Relaxed structures from a DFT study of one HCl molecule in organosilicate glass (SiCOH) with one methyl group to three Si (modelled as Si30C10O55H30)

They can include metastable forms, forms that only their symmetry keeps from distorting, and reference structures, such as a clean host or a free molecule. Many lattices were held, and may come from another functional. Learned potentials proposed many of the starting structures, and made any amorphous part.

A cell of the film with one added HCl (10 C, 1 Cl, 31 H, 55 O and 30 Si atoms), relaxed in r2SCAN+rVV10:
127
Lattice="12.0529 -0.1665 0.149 -0.1665 11.8521 0.194 0.1479 0.1981 12.4905" pbc="T T T"
O 10.382 0.079 0.241
O 3.803 9.124 0.542
H 2.902 3.96 0.562
C 8.312 9.477 0.571
H 9.388 9.649 0.629
O 4.218 1.165 0.684
Si 8.728 5.385 0.741
Si 2.638 1.545 0.769
H 7.815 10.332 1.033
O 5.669 7.34 1.126
O 6.651 2.086 1.159
C 2.363 3.297 1.248
H 1.298 3.553 1.205
H 10.229 7.273 1.186
H 8.068 8.594 1.165
O 9.311 2.144 1.433
H 2.812 6.341 1.626
Si 10.106 0.762 1.68
Si 5.448 1.159 1.707
O 7.926 4.334 1.694
Si 4.411 8.189 1.731
O 1.895 0.519 1.818
C 9.697 6.531 1.787
Si 7.903 2.755 1.946
O 5.842 11.506 2.14
H 2.726 3.492 2.262
H 10.439 5.939 2.333
C 3.145 7.04 2.4
O 11.477 1.069 2.486
H 9.082 7.056 2.523
O 9.001 11.609 2.705
H 2.273 7.588 2.77
Si 0.723 0.451 2.936
O 4.992 9.13 2.927
O 4.908 1.723 3.142
H 11.632 7.748 3.135
H 3.556 6.455 3.229
Si 5.704 10.481 3.4
O 7.753 2.429 3.509
O 0.108 10.781 3.46
O 7.196 10.167 3.963
Si 8.584 10.986 4.135
C 11.637 7.897 4.216
O 1.221 1.159 4.297
H 0.557 7.751 4.456
Si 4.927 1.022 4.612
Si 11.339 9.651 4.645
O 9.739 9.986 4.616
O 4.852 11.26 4.558
H 10.867 7.253 4.652
O 8.563 0.373 4.979
Si 7.764 1.789 4.98
O 3.62 1.459 5.411
O 6.23 1.531 5.435
H 6.306 7.773 5.468
H 1.704 3.926 5.632
Cl 2.918 8.296 5.611
Si 2.018 1.485 5.673
O 8.494 2.854 5.924
H 7.065 6.254 5.986
H 5.299 6.423 6.007
C 6.241 6.949 6.185
O 11.817 9.963 6.162
C 1.473 3.109 6.323
H 0.39 3.099 6.492
H 3.072 9.153 6.582
O 1.754 0.332 6.782
H 11.97 6.694 7.036
H 1.959 3.317 7.281
Si 8.925 3.238 7.421
O 9.728 4.64 7.4
H 0.748 5.476 7.614
Si 11.33 10.099 7.688
C 0.048 6.292 7.813
Si 6.35 7.554 7.912
O 3.216 10.293 7.947
O 10.516 11.476 7.9
O 9.877 2.062 8.019
O 7.772 8.323 8.136
O 10.385 8.857 8.072
O 5.171 8.629 8.241
Si 1.921 11.245 8.228
O 8.112 0.074 8.281
O 7.589 3.346 8.323
H 3.684 4.639 8.346
Si 9.65 0.537 8.519
H 0.506 6.964 8.546
O 0.623 10.29 8.46
Si 10.5 5.481 8.581
O 6.232 6.301 8.949
Si 9.172 8.219 8.931
Si 4.488 9.912 8.916
O 5.453 11.207 8.928
H 3.134 6.155 9.073
O 9.535 6.662 9.147
C 3.616 5.196 9.287
O 2.434 0.259 9.361
Si 6.768 11.846 9.607
O 10.704 4.447 9.81
Si 7.184 3.01 9.858
O 6.644 1.489 9.962
H 2.973 4.628 9.969
Si 5.302 5.442 9.972
O 9.858 0.464 10.124
O 6.011 4.013 10.288
O 9.058 9.026 10.329
O 3.953 9.561 10.39
O 0.226 0.326 10.676
H 1.313 7.998 10.653
O 8.509 3.196 10.776
O 7.228 10.915 10.833
Si 1.817 0.236 10.864
Si 10.016 3.728 11.074
O 6.659 8.417 11.244
Si 10.915 0.863 11.274
Si 7.865 9.515 11.34
O 10.989 2.474 11.411
O 5.234 6.232 11.403
H 2.522 6.996 11.485
C 1.934 7.917 11.553
O 2.258 1.513 11.739
Si 3.014 9.399 11.707
O 2.083 10.732 11.813
Si 6.366 7.112 12.156
O 9.933 4.781 12.29
O 7.76 6.308 12.303
H 1.261 7.832 12.413

A cell of the film with one added HCl (10 C, 1 Cl, 31 H, 55 O and 30 Si atoms), relaxed in r2SCAN+rVV10:
127
Lattice="12.0529 -0.1665 0.149 -0.1665 11.8521 0.194 0.1479 0.1981 12.4905" pbc="T T T"
O 10.431 0.076 0.259
O 3.81 9.134 0.514
C 8.304 9.504 0.542
H 2.905 3.983 0.559
H 9.38 9.672 0.599
O 4.218 1.203 0.702
Si 2.634 1.568 0.743
Si 8.746 5.399 0.761
H 7.809 10.371 0.985
H 1.272 3.579 1.121
O 5.661 7.342 1.124
H 10.192 7.35 1.079
O 6.644 2.153 1.185
C 2.332 3.318 1.215
H 8.056 8.635 1.155
O 9.301 2.134 1.43
Si 10.106 0.763 1.68
Si 5.451 1.205 1.722
H 2.78 6.373 1.68
C 9.727 6.602 1.728
Si 4.409 8.209 1.712
O 1.87 0.541 1.785
O 7.983 4.362 1.763
Si 7.918 2.778 1.976
O 5.86 11.552 2.137
H 2.644 3.511 2.247
H 10.519 6.045 2.237
C 3.137 7.092 2.423
O 11.469 1.123 2.515
H 9.135 7.118 2.49
O 9.031 11.594 2.709
H 2.277 7.663 2.785
Si 0.732 0.477 2.933
O 4.987 9.163 2.901
O 4.91 1.747 3.163
H 11.739 7.745 3.152
H 11.342 2.825 3.327
H 3.55 6.528 3.266
Si 5.71 10.506 3.379
O 7.773 2.404 3.528
O 0.091 10.818 3.456
O 7.196 10.17 3.943
Cl 11.194 3.952 3.95
Si 8.593 10.966 4.131
C 11.734 7.92 4.229
O 1.243 1.195 4.281
H 0.669 7.826 4.475
O 4.849 11.265 4.541
Si 4.933 1.023 4.623
Si 11.346 9.662 4.64
O 9.737 9.942 4.593
H 11.001 7.242 4.678
O 8.585 0.346 4.984
Si 7.78 1.762 4.998
O 3.629 1.458 5.429
O 6.245 1.502 5.446
H 6.323 7.751 5.456
Si 2.026 1.489 5.682
H 1.728 3.934 5.716
O 8.499 2.818 5.955
H 6.92 6.16 5.96
H 5.183 6.506 5.996
C 6.175 6.935 6.17
O 11.807 9.989 6.156
C 1.493 3.095 6.377
H 0.411 3.092 6.543
O 1.735 0.31 6.751
H 11.973 6.642 7.029
H 1.985 3.254 7.343
Si 8.931 3.228 7.443
O 9.725 4.634 7.41
H 0.746 5.436 7.639
Si 11.324 10.103 7.689
C 0.054 6.263 7.819
Si 6.338 7.534 7.899
O 3.205 10.282 7.92
O 10.505 11.473 7.916
O 10.38 8.851 8.045
O 9.883 2.062 8.062
O 7.778 8.275 8.093
O 5.183 8.625 8.225
Si 1.925 11.225 8.198
O 8.11 0.08 8.287
O 7.592 3.346 8.339
H 3.661 4.618 8.366
Si 9.646 0.533 8.544
H 0.511 6.948 8.539
O 0.615 10.286 8.455
Si 10.499 5.47 8.591
O 6.213 6.285 8.941
Si 9.169 8.21 8.906
Si 4.473 9.911 8.867
O 5.443 11.21 8.882
H 3.108 6.131 9.102
O 9.55 6.663 9.157
O 2.426 0.27 9.321
C 3.6 5.175 9.308
Si 6.743 11.842 9.589
O 10.691 4.439 9.824
Si 7.176 3.001 9.869
O 6.627 1.482 9.96
H 2.97 4.601 9.996
Si 5.291 5.431 9.976
O 9.852 0.442 10.151
O 6.004 4.005 10.297
O 9.038 9.04 10.29
O 3.971 9.562 10.361
H 1.316 8.003 10.638
O 0.238 0.34 10.666
Si 1.833 0.246 10.829
O 8.498 3.182 10.795
O 7.185 10.899 10.813
Si 10.003 3.721 11.088
O 6.669 8.389 11.238
Si 10.927 0.86 11.279
Si 7.85 9.513 11.315
O 10.982 2.47 11.421
O 5.228 6.223 11.406
H 2.525 7.005 11.475
C 1.941 7.929 11.535
O 2.286 1.52 11.706
Si 3.028 9.408 11.671
O 2.099 10.743 11.78
Si 6.364 7.096 12.161
O 9.929 4.771 12.307
O 7.744 6.274 12.327
H 1.272 7.855 12.399

A cell of the film with one added HCl (10 C, 1 Cl, 31 H, 55 O and 30 Si atoms), relaxed in r2SCAN+rVV10:
127
Lattice="12.0529 -0.1665 0.149 -0.1665 11.8521 0.194 0.1479 0.1981 12.4905" pbc="T T T"
O 10.428 0.06 0.258
O 3.843 9.184 0.499
H 2.953 3.959 0.635
C 8.279 9.494 0.556
H 9.357 9.648 0.611
O 4.223 1.151 0.725
Si 2.641 1.541 0.774
Si 8.714 5.376 0.778
H 7.798 10.368 0.998
O 5.575 7.285 1.12
O 6.638 2.107 1.203
H 1.307 3.555 1.162
H 10.191 7.299 1.175
H 8.02 8.629 1.173
C 2.364 3.288 1.271
O 9.303 2.1 1.435
Si 10.124 0.736 1.693
Si 5.462 1.137 1.729
H 2.668 6.437 1.689
Si 4.366 8.213 1.7
O 1.885 0.503 1.801
O 7.97 4.314 1.765
C 9.684 6.552 1.792
Si 7.921 2.733 1.982
O 5.877 11.496 2.155
H 2.655 3.471 2.311
H 10.446 5.977 2.328
C 2.98 7.224 2.382
O 11.48 1.066 2.517
H 9.071 7.071 2.536
H 2.123 7.881 2.562
O 9.036 11.562 2.71
Si 0.737 0.451 2.944
O 4.998 9.115 2.906
O 4.924 1.672 3.192
H 11.722 7.706 3.182
H 3.254 6.746 3.326
Si 5.742 10.44 3.39
O 7.774 2.353 3.534
H 4.954 3.433 3.496
O 0.133 10.782 3.489
Cl 5.063 4.658 3.924
O 7.23 10.105 3.942
Si 8.619 10.922 4.131
O 1.271 1.172 4.283
C 11.756 7.886 4.258
H 0.703 7.792 4.469
O 9.769 9.909 4.599
O 4.895 11.195 4.567
Si 4.963 0.941 4.667
H 11.035 7.213 4.735
Si 11.377 9.631 4.665
O 8.593 0.295 4.99
Si 7.804 1.717 5.006
O 3.653 1.371 5.457
O 6.27 1.457 5.468
H 6.379 7.858 5.461
H 1.917 3.938 5.584
Si 2.045 1.486 5.676
O 8.552 2.776 5.941
H 6.876 6.22 5.923
H 5.165 6.665 5.955
C 6.178 7.031 6.15
O 11.825 9.954 6.186
C 1.573 3.154 6.266
H 0.483 3.226 6.356
O 1.694 0.368 6.792
H 11.973 6.67 7.051
H 2.006 3.341 7.254
Si 8.95 3.207 7.436
O 9.741 4.614 7.402
H 0.747 5.456 7.647
Si 11.335 10.096 7.714
C 0.047 6.275 7.833
Si 6.337 7.579 7.891
O 3.202 10.333 7.904
O 10.509 11.466 7.914
O 9.901 2.055 8.079
O 7.776 8.318 8.109
O 10.394 8.849 8.095
O 5.172 8.657 8.229
Si 1.919 11.262 8.215
O 8.119 0.08 8.284
O 7.595 3.321 8.307
H 3.671 4.671 8.282
Si 9.655 0.524 8.55
O 0.624 10.306 8.483
Si 10.492 5.467 8.589
H 0.496 6.951 8.568
O 6.213 6.31 8.911
Si 9.162 8.209 8.926
Si 4.467 9.952 8.854
O 5.446 11.242 8.857
H 3.106 6.158 9.06
O 9.519 6.649 9.134
C 3.6 5.198 9.24
O 2.438 0.295 9.341
Si 6.751 11.842 9.583
Si 7.171 3.002 9.841
O 10.69 4.448 9.831
H 2.968 4.602 9.908
Si 5.285 5.44 9.927
O 6.642 1.479 9.965
O 9.849 0.424 10.158
O 5.989 4.006 10.235
O 9.026 9.002 10.329
O 3.967 9.621 10.35
H 1.379 8.012 10.607
O 0.241 0.371 10.664
Si 1.832 0.268 10.844
O 8.482 3.208 10.777
O 7.172 10.877 10.798
Si 9.988 3.729 11.088
Si 10.917 0.86 11.286
O 6.64 8.377 11.266
Si 7.827 9.495 11.33
O 10.953 2.47 11.425
O 5.214 6.203 11.371
H 2.576 7.029 11.477
C 1.98 7.946 11.521
O 2.288 1.532 11.734
Si 3.042 9.443 11.668
O 2.087 10.758 11.791
Si 6.323 7.072 12.167
O 9.907 4.776 12.309
O 7.708 6.261 12.359
H 1.288 7.868 12.366

A cell of the film with one added HCl (10 C, 1 Cl, 31 H, 55 O and 30 Si atoms), relaxed in r2SCAN+rVV10:
127
Lattice="12.0529 -0.1665 0.149 -0.1665 11.8521 0.194 0.1479 0.1981 12.4905" pbc="T T T"
O 10.481 0.09 0.304
C 8.41 9.498 0.427
H 9.493 9.623 0.42
H 2.892 4.019 0.469
O 3.805 9.119 0.532
O 4.234 1.254 0.724
Si 2.646 1.605 0.732
Si 8.775 5.4 0.782
H 10.332 7.26 0.949
H 7.979 10.386 0.895
H 1.272 3.612 1.073
O 5.7 7.369 1.148
H 8.165 8.645 1.063
O 6.653 2.183 1.246
C 2.337 3.367 1.152
O 9.309 2.149 1.424
Si 10.135 0.795 1.714
H 2.847 6.33 1.669
C 9.818 6.616 1.669
Si 4.423 8.205 1.729
O 1.879 0.605 1.786
Si 5.456 1.225 1.757
O 8.021 4.38 1.807
Si 7.947 2.793 2.015
O 5.852 11.564 2.147
H 2.668 3.589 2.172
H 10.574 6.065 2.237
C 3.184 7.045 2.426
H 9.271 7.248 2.372
O 11.474 1.154 2.556
O 9.023 11.622 2.702
H 2.31 7.583 2.8
Si 0.745 0.531 2.94
O 4.966 9.175 2.919
H 11.922 7.812 3.121
O 4.918 1.745 3.208
H 3.619 6.478 3.256
Si 5.724 10.505 3.381
O 0.131 10.859 3.443
O 7.842 2.407 3.571
O 7.218 10.134 3.899
Si 8.611 10.933 4.1
C 11.887 7.973 4.201
O 1.297 1.21 4.294
H 0.835 7.958 4.459
O 9.771 9.905 4.514
H 11.198 7.241 4.629
Si 11.388 9.685 4.604
O 4.902 11.261 4.573
Si 4.966 1.015 4.663
Cl 8.895 5.933 4.816
O 8.586 0.282 4.989
Si 7.824 1.718 5.02
H 6.056 7.621 5.43
O 3.668 1.426 5.492
O 6.284 1.507 5.473
Si 2.058 1.481 5.704
H 1.811 3.931 5.708
H 9.276 5.382 5.934
O 8.587 2.722 6.007
H 6.292 5.953 5.962
O 11.788 10.047 6.131
H 4.711 6.736 6.174
C 5.795 6.895 6.207
C 1.528 3.106 6.368
H 0.438 3.121 6.486
O 1.723 0.316 6.775
H 11.943 6.579 6.985
H 1.973 3.276 7.354
O 9.736 4.575 7.436
Si 8.94 3.154 7.506
H 0.75 5.433 7.663
Si 11.292 10.09 7.659
C 0.039 6.252 7.801
Si 6.257 7.51 7.873
O 7.76 8.147 7.907
O 10.354 8.81 7.944
O 3.172 10.248 7.93
O 10.451 11.435 7.952
O 9.887 2.031 8.19
Si 1.896 11.2 8.204
O 8.072 0.09 8.329
O 5.225 8.686 8.29
O 7.578 3.326 8.351
H 3.62 4.638 8.424
O 0.578 10.263 8.437
H 0.483 6.987 8.481
Si 9.618 0.485 8.617
Si 10.5 5.464 8.611
Si 9.116 8.183 8.779
Si 4.448 9.944 8.893
O 5.371 11.278 8.888
O 6.176 6.299 8.966
O 9.528 6.656 9.122
H 3.078 6.154 9.162
O 2.414 0.224 9.335
C 3.568 5.196 9.365
Si 6.686 11.863 9.611
O 10.685 4.45 9.847
Si 7.154 3.009 9.89
O 6.599 1.497 10.003
Si 5.269 5.446 10.012
H 2.94 4.626 10.059
O 8.933 9.075 10.115
O 9.826 0.359 10.221
O 5.985 4.016 10.303
O 3.954 9.589 10.387
H 1.322 7.99 10.646
O 0.239 0.338 10.669
Si 1.831 0.233 10.846
O 8.482 3.196 10.803
O 7.098 10.888 10.818
Si 9.994 3.709 11.101
O 6.674 8.366 11.239
Si 7.832 9.51 11.247
Si 10.926 0.836 11.307
O 10.965 2.449 11.395
O 5.235 6.215 11.455
H 2.53 7.003 11.497
C 1.94 7.923 11.549
O 2.311 1.515 11.696
Si 3.017 9.409 11.697
O 2.08 10.737 11.821
Si 6.383 7.093 12.188
O 9.937 4.749 12.324
O 7.763 6.271 12.355
H 1.264 7.847 12.408

A cell of the film with one added HCl (10 C, 1 Cl, 31 H, 55 O and 30 Si atoms), relaxed in r2SCAN+rVV10:
127
Lattice="12.0529 -0.1665 0.149 -0.1665 11.8521 0.194 0.1479 0.1981 12.4905" pbc="T T T"
O 10.363 0.034 0.204
H 2.898 3.912 0.535
O 3.791 9.079 0.522
C 8.304 9.43 0.545
O 4.207 1.115 0.643
H 9.38 9.597 0.604
Si 2.627 1.498 0.741
Si 8.72 5.339 0.706
H 7.81 10.287 1.006
O 6.643 2.033 1.119
O 5.66 7.294 1.1
H 8.055 8.548 1.14
C 2.36 3.25 1.223
H 1.296 3.51 1.185
H 10.221 7.224 1.158
O 9.302 2.102 1.399
Si 10.095 0.718 1.644
H 2.806 6.291 1.611
Si 5.437 1.109 1.667
O 7.91 4.287 1.651
Si 4.402 8.141 1.71
O 1.892 0.474 1.798
C 9.689 6.479 1.757
Si 7.891 2.708 1.906
O 5.826 11.455 2.104
H 2.728 3.442 2.235
H 10.432 5.885 2.299
O 11.47 1.022 2.445
C 3.138 6.992 2.382
H 9.074 7.001 2.495
O 8.991 11.568 2.674
H 2.266 7.54 2.752
Si 0.711 0.405 2.906
O 4.982 9.082 2.906
O 4.897 1.677 3.099
H 11.626 7.708 3.1
H 3.551 6.411 3.213
Si 5.692 10.437 3.371
O 0.095 10.736 3.429
O 7.738 2.388 3.471
O 7.185 10.13 3.935
Si 8.573 10.949 4.105
C 11.618 7.853 4.182
O 1.196 1.113 4.272
H 0.53 7.7 4.433
O 4.837 11.219 4.524
Si 4.912 0.982 4.572
H 10.839 7.211 4.605
Si 11.326 9.607 4.614
O 9.727 9.95 4.589
O 8.551 0.338 4.946
Si 7.747 1.752 4.944
O 3.603 1.424 5.365
O 6.213 1.493 5.396
H 6.288 7.721 5.443
Si 2.003 1.439 5.642
H 1.667 3.876 5.609
Cl 2.883 8.174 5.653
O 8.473 2.82 5.888
H 7.072 6.215 5.963
H 5.303 6.356 5.988
O 11.809 9.914 6.13
C 6.237 6.897 6.162
C 1.45 3.057 6.301
H 0.369 3.037 6.478
H 3.042 9.065 6.594
O 1.756 0.282 6.751
H 11.957 6.644 6.992
H 1.942 3.268 7.255
Si 8.909 3.198 7.386
O 9.713 4.598 7.367
H 0.739 5.43 7.568
Si 11.322 10.054 7.657
C 0.039 6.245 7.769
Si 6.343 7.505 7.889
O 3.208 10.242 7.923
O 10.51 11.434 7.864
O 9.861 2.018 7.976
O 10.375 8.816 8.045
O 7.764 8.273 8.113
O 8.103 0.024 8.245
O 5.165 8.582 8.218
Si 1.915 11.197 8.2
O 7.576 3.305 8.291
H 3.676 4.578 8.329
O 0.614 10.245 8.428
Si 9.639 0.493 8.479
Si 10.493 5.435 8.546
H 0.5 6.919 8.498
O 6.223 6.252 8.925
Si 9.166 8.173 8.905
Si 4.481 9.864 8.893
O 5.444 11.16 8.903
H 3.125 6.1 9.043
O 9.534 6.617 9.119
O 2.423 0.212 9.334
C 3.607 5.142 9.266
Si 6.763 11.798 9.576
Si 7.177 2.965 9.828
O 10.702 4.399 9.773
O 6.643 1.442 9.93
Si 5.293 5.393 9.948
H 2.964 4.58 9.951
O 9.848 0.424 10.085
O 6.004 3.964 10.265
O 9.05 8.976 10.305
O 3.947 9.514 10.368
O 0.212 0.271 10.645
H 1.307 7.947 10.633
O 8.506 3.151 10.74
Si 1.803 0.187 10.837
O 7.225 10.869 10.803
Si 10.012 3.683 11.039
Si 10.903 0.817 11.238
O 6.646 8.375 11.218
Si 7.857 9.468 11.313
O 10.984 2.428 11.376
O 5.225 6.185 11.379
H 2.519 6.95 11.465
C 1.929 7.87 11.532
O 2.231 1.466 11.716
Si 3.007 9.353 11.684
O 2.074 10.686 11.787
Si 6.356 7.069 12.129
O 9.926 4.737 12.253
O 7.753 6.268 12.271
H 1.256 7.783 12.392

A cell of the film with one added HCl (10 C, 1 Cl, 31 H, 55 O and 30 Si atoms), relaxed in r2SCAN+rVV10:
127
Lattice="12.0529 -0.1665 0.149 -0.1665 11.8521 0.194 0.1479 0.1981 12.4905" pbc="T T T"
O 10.439 0.103 0.239
H 2.932 4.008 0.532
O 3.867 9.143 0.524
C 8.371 9.515 0.531
H 9.449 9.672 0.585
O 4.281 1.232 0.678
Si 8.806 5.419 0.742
Si 2.693 1.587 0.754
H 7.889 10.39 0.972
O 5.721 7.347 1.121
H 10.271 7.353 1.078
H 8.113 8.652 1.148
O 6.704 2.166 1.177
C 2.391 3.341 1.213
H 1.324 3.583 1.154
O 9.364 2.172 1.422
Si 10.172 0.799 1.673
Si 5.507 1.22 1.706
O 8.032 4.384 1.736
H 2.84 6.385 1.701
C 9.788 6.612 1.72
Si 4.474 8.217 1.717
O 1.969 0.572 1.828
Si 7.977 2.801 1.963
O 5.91 11.564 2.12
H 2.736 3.545 2.232
H 10.564 6.051 2.249
C 3.206 7.104 2.44
O 11.547 1.123 2.465
H 9.189 7.137 2.47
O 9.081 11.64 2.704
H 2.352 7.68 2.808
Si 0.788 0.518 2.938
O 5.065 9.17 2.9
O 4.958 1.758 3.147
H 11.798 7.794 3.11
H 3.625 6.54 3.28
Si 5.775 10.524 3.368
O 7.821 2.444 3.52
O 0.171 10.849 3.467
O 7.262 10.202 3.936
Si 8.656 11.005 4.123
C 11.782 7.951 4.19
O 1.272 1.23 4.302
Cl 11.104 4.145 4.298
H 0.709 7.837 4.442
O 4.903 11.277 4.525
Si 4.976 1.034 4.606
H 11.039 7.269 4.614
Si 11.412 9.69 4.629
O 9.805 9.989 4.591
O 8.636 0.382 4.981
Si 7.819 1.787 4.982
O 3.674 1.461 5.415
O 6.285 1.521 5.428
H 10.583 4.508 5.424
H 6.348 7.774 5.455
Si 2.074 1.5 5.69
H 1.775 3.948 5.759
H 6.954 6.182 5.946
O 8.512 2.85 5.956
H 5.217 6.521 5.998
C 6.208 6.954 6.167
O 11.876 9.974 6.154
C 1.573 3.102 6.421
H 0.499 3.089 6.638
O 1.788 0.32 6.762
H -0.002 6.824 6.886
O 9.822 4.626 7.333
Si 8.984 3.232 7.436
H 2.105 3.253 7.367
H 0.81 5.444 7.649
Si 11.382 10.102 7.679
C 0.112 6.268 7.822
Si 6.379 7.547 7.896
O 3.252 10.293 7.933
O 10.559 11.473 7.892
O 9.941 2.062 8.025
O 10.431 8.853 8.037
O 7.815 8.302 8.081
O 5.217 8.623 8.24
Si 1.972 11.235 8.21
O 8.164 0.089 8.261
O 7.687 3.404 8.371
H 3.717 4.651 8.353
Si 9.702 0.535 8.517
O 0.662 10.292 8.461
Si 10.546 5.473 8.56
H 0.555 6.948 8.556
O 6.276 6.292 8.934
Si 9.21 8.216 8.885
Si 4.52 9.92 8.877
O 5.501 11.21 8.879
H 3.171 6.16 9.101
O 9.573 6.655 9.094
O 2.469 0.275 9.338
C 3.657 5.199 9.299
Si 6.805 11.849 9.571
O 10.685 4.425 9.779
O 6.687 1.494 9.929
Si 7.232 3.014 9.883
H 3.023 4.623 9.982
Si 5.348 5.445 9.971
O 9.908 0.461 10.123
O 6.051 4.014 10.294
O 9.09 9.021 10.283
O 4.022 9.582 10.374
H 1.376 8.01 10.646
O 0.279 0.335 10.675
Si 1.873 0.25 10.847
O 8.536 3.176 10.835
O 7.263 10.914 10.794
Si 10.046 3.726 11.083
O 6.713 8.415 11.237
Si 10.969 0.872 11.268
Si 7.911 9.522 11.306
O 11.042 2.485 11.395
O 5.288 6.238 11.4
H 2.587 7.013 11.481
C 2.001 7.935 11.544
O 2.312 1.524 11.729
Si 3.082 9.419 11.684
O 2.146 10.748 11.798
Si 6.421 7.114 12.153
O 9.994 4.798 12.281
O 7.81 6.303 12.304
H 1.331 7.858 12.407

A cell of the film with one added HCl (10 C, 1 Cl, 31 H, 55 O and 30 Si atoms), relaxed in r2SCAN+rVV10:
127
Lattice="11.9381 -0.1924 -0.2767 -0.1928 12.2302 -0.2485 -0.2786 -0.251 11.684" pbc="T T T"
Si 3.573 7.644 -0.202
C 9.136 9.7 -0.221
O 0.811 4.539 -0.089
O 3.03 9.165 -0.079
O 1.31 11.116 0.012
O 3.353 4.091 0.079
O 5.869 3.26 0.246
O 2.421 6.583 0.189
Si 7.432 10.185 0.243
H 0.048 1.513 0.278
Si 4.318 2.825 0.404
O 7.926 4.836 0.695
Si 2.181 5.045 0.664
H 9.768 9.713 0.669
O 10.525 5.132 0.819
O 4.837 7.384 0.751
O 7.406 11.617 1.039
H 1.552 2.005 1.062
C 0.636 1.423 1.195
O 6.817 9.076 1.262
Si 0.869 11.915 1.345
H 11.706 7.727 1.535
H 9.494 2.232 1.583
Si 9.21 4.686 1.677
O 11.553 10.907 1.722
Si 5.792 7.999 1.879
H 0.074 1.879 2.016
O 4.118 2.475 1.997
H 1.408 8.478 2.192
C 9.421 2.996 2.365
O 6.461 1.408 2.542
C 2.019 4.939 2.492
O 6.615 6.786 2.53
O 2.057 11.89 2.483
Si 6.845 -0.15 2.631
C 0.393 8.368 2.592
O 5.272 11.245 2.606
H 1.86 3.906 2.816
H 1.177 5.545 2.838
O 9 5.741 2.904
Si 11.656 9.781 2.901
H 8.575 2.729 3.005
H 10.331 2.947 2.974
H 2.928 5.309 2.983
O 4.864 8.677 3.025
Si 5.246 2.295 3.135
H 0.447 7.672 3.437
O 10.144 9.605 3.447
O 5.878 3.724 3.564
Si 7.766 6.51 3.618
Si 4.841 10.133 3.712
O 7.595 11.841 3.684
Si 2.086 11.404 4.037
O 8.292 7.893 4.238
O 3.366 10.437 4.266
O 0.709 10.603 4.333
O 4.626 1.607 4.46
Si 9.376 8.984 4.714
O 7.118 5.647 4.824
O 5.943 10.188 4.911
Si 6.261 4.301 5.027
Si 7.297 11.083 5.084
H 10.161 5.19 5.239
O 2.423 0.441 5.294
O 8.566 10.169 5.459
O 10.458 8.33 5.698
Si 3.727 1.271 5.766
O 7.199 3.191 5.793
O 4.877 4.604 5.828
C 10.115 5.524 6.28
O 0.688 7.085 6.445
O 7.243 -0.091 6.525
O 3.288 2.632 6.519
H 9.063 5.643 6.556
Si 11.033 7.088 6.552
O 4.606 0.347 6.766
O 2.4 5.086 6.832
Si 3.717 4.145 6.884
H 10.535 4.727 6.905
H 7.42 9.004 7.274
Si 7.385 3.051 7.405
Si 1.856 6.505 7.407
Si 6.04 0.369 7.514
O 3.136 7.509 7.461
O 6.359 1.901 7.936
O 8.857 2.73 7.997
O 6.977 4.515 7.957
O 10.946 7.536 8.123
O 5.572 6.668 8.254
C 7.627 9.334 8.295
H 2.226 9.741 8.339
H 8.501 9.989 8.268
O 4.375 4.295 8.37
Si 4.327 7.671 8.549
O 5.819 11.618 8.541
O 4.83 9.19 8.562
Si 5.723 5.135 8.754
H 1.232 11.108 8.847
O 1.187 6.402 8.902
H 7.894 8.437 8.865
Cl 1.027 2.483 8.975
Si 6.114 10.084 9.021
C 2.064 10.458 9.147
H 2.957 11.083 9.224
H 8.774 0.152 9.506
H 10.507 0.53 9.523
Si 9.096 2.543 9.62
Si -0.032 7.246 9.613
C 9.539 0.794 9.958
H 3.895 1.416 9.963
O 3.748 7.164 9.961
H 0.94 3.166 10.074
O 10.206 3.604 10.144
O 6.053 5.021 10.328
O 11.067 6.096 10.326
O 7.69 2.904 10.364
O 0.453 8.536 10.448
O 6.166 10.085 10.644
Si 1.583 9.684 10.743
H 9.311 10.126 10.733
H 9.558 0.579 11.031
C 3.702 1.137 11.006
H 8.876 8.437 11.046
H 2.67 0.782 11.063
Si 10.972 4.673 11.074
H 4.372 0.308 11.265
Si 6.749 3.878 11.252
